Relaxed structures: Cmcm AgCuS(010) on Fd-3m Ge(100)

1 cell of AgCuS(010) on 2 of Ge(100), with [100] along [011]; the film is strained by +1.7% and −1.4% in the plane and −0.4% along its normal. The learned potential PET-MAD placed the film on the substrate, for up to three pairs of terminations. DFT then relaxed up to 6 Å on each side of the interface, with the rest of the substrate held and the rest of the film rigid, and the same atoms of each slab alone.

The interface (14 Ag, 14 Cu, 32 Ge, 4 H and 14 S atoms), relaxed in r2SCAN+rVV10:
78
Lattice="4.0008 0 0 0 8.0016 0 0 0 60.48" pbc="T T F"
H 1.194 2.016 7.231
H 2.812 2.007 7.236
H 1.194 6.016 7.231
H 2.812 6.008 7.236
Ge 0.005 2.009 8.176
Ge 0.005 6.01 8.176
Ge 0.003 0.008 9.553
Ge 0.003 4.009 9.553
Ge 2.004 0.005 10.962
Ge 2.004 4.005 10.962
Ge 2.001 2.005 12.383
Ge 2.001 6.005 12.383
Ge 0 2 13.8
Ge 0 6.001 13.8
Ge 0 0 15.214
Ge 0 4.001 15.214
Ge 2 0 16.629
Ge 2 4.001 16.629
Ge 2 2 18.043
Ge 2 6.001 18.043
Ge 0 2 19.458
Ge 0 6.001 19.458
Ge 0 0 20.872
Ge 0 4.001 20.872
Ge 2 0 22.287
Ge 2 4.001 22.287
Ge 2 2 23.701
Ge 2 6.001 23.701
Ge 4 2.055 25.132
Ge 0.001 5.993 25.121
Ge 4 0.019 26.479
Ge 3.995 4.04 26.633
Ge 2 0.008 27.871
Ge 1.993 4.041 28.107
Ge 2.034 1.923 29.372
Ge 1.967 6.157 29.492
S 3.945 6.557 30.675
Ag 0.038 1.844 30.87
Cu 2.057 0.141 31.4
Cu 2.03 2.531 32.428
Ag 0.002 5.423 32.903
S 0.027 3.007 33.276
S 1.985 7.577 33.664
Cu 3.986 7.531 34.77
Ag 1.999 5.539 35.038
Ag 1.994 1.498 35.232
Cu 3.997 3.518 35.495
S 1.999 3.604 36.518
S 4 7.605 37.092
Cu 1.999 7.604 38.15
Ag 4 1.604 38.479
Ag 3.998 5.599 38.469
Cu 1.999 3.603 38.804
S 4 3.604 39.863
S 1.999 7.605 40.436
Cu 3.999 7.604 41.494
Ag 2 1.604 41.824
Ag 1.997 5.599 41.814
Cu 3.999 3.603 42.149
S 1.999 3.604 43.208
S 4 7.605 43.781
Cu 1.999 7.604 44.839
Ag 4 1.604 45.169
Ag 3.998 5.599 45.159
Cu 1.999 3.603 45.494
S 4 3.604 46.552
S 1.999 7.605 47.126
Cu 3.998 7.6 48.169
Ag 2 1.631 48.47
Ag 1.999 5.566 48.453
Cu 0.002 3.598 48.855
S 2.002 3.604 49.897
S 0.004 7.606 50.514
Cu 2.004 7.584 51.216
Ag 0.005 1.669 51.821
Ag 0.004 5.531 51.815
Cu 2.007 3.6 52.274
S 0.007 3.603 53.275

The strained slab of Cmcm AgCuS(010) alone (14 Ag, 14 Cu and 14 S atoms), relaxed in r2SCAN+rVV10:
42
Lattice="4.0008 0 0 0 8.0016 0 0 0 36" pbc="T T F"
S 4 7.758 6.569
Cu 2 7.734 7.539
Ag 3.999 1.665 8.044
Ag 4 5.819 8.021
Cu 1.999 3.392 8.751
S 3.999 3.793 9.336
S 1.993 7.676 9.934
Cu 3.993 7.7 10.968
Ag 1.992 1.691 11.299
Ag 1.987 5.77 11.464
Cu 3.986 3.718 11.663
S 1.986 3.684 12.708
S 3.986 7.684 13.282
Cu 1.985 7.683 14.34
Ag 3.986 1.683 14.67
Ag 3.984 5.679 14.659
Cu 1.985 3.682 14.995
S 3.986 3.684 16.053
S 1.986 7.684 16.627
Cu 3.986 7.683 17.685
Ag 1.986 1.683 18.014
Ag 1.984 5.679 18.004
Cu 3.985 3.682 18.34
S 1.986 3.684 19.398
S 3.986 7.684 19.971
Cu 1.985 7.683 21.029
Ag 3.984 5.679 21.349
Ag 3.986 1.683 21.359
Cu 1.985 3.682 21.684
S 3.986 3.684 22.743
S 1.986 7.684 23.316
Cu 3.985 7.68 24.359
Ag 1.986 5.646 24.643
Ag 1.986 1.711 24.66
Cu 3.989 3.678 25.045
S 1.989 3.683 26.088
S 3.991 7.686 26.704
Cu 1.99 7.663 27.407
Ag 3.992 1.749 28.011
Ag 3.991 5.611 28.005
Cu 1.993 3.68 28.464
S 3.994 3.683 29.466
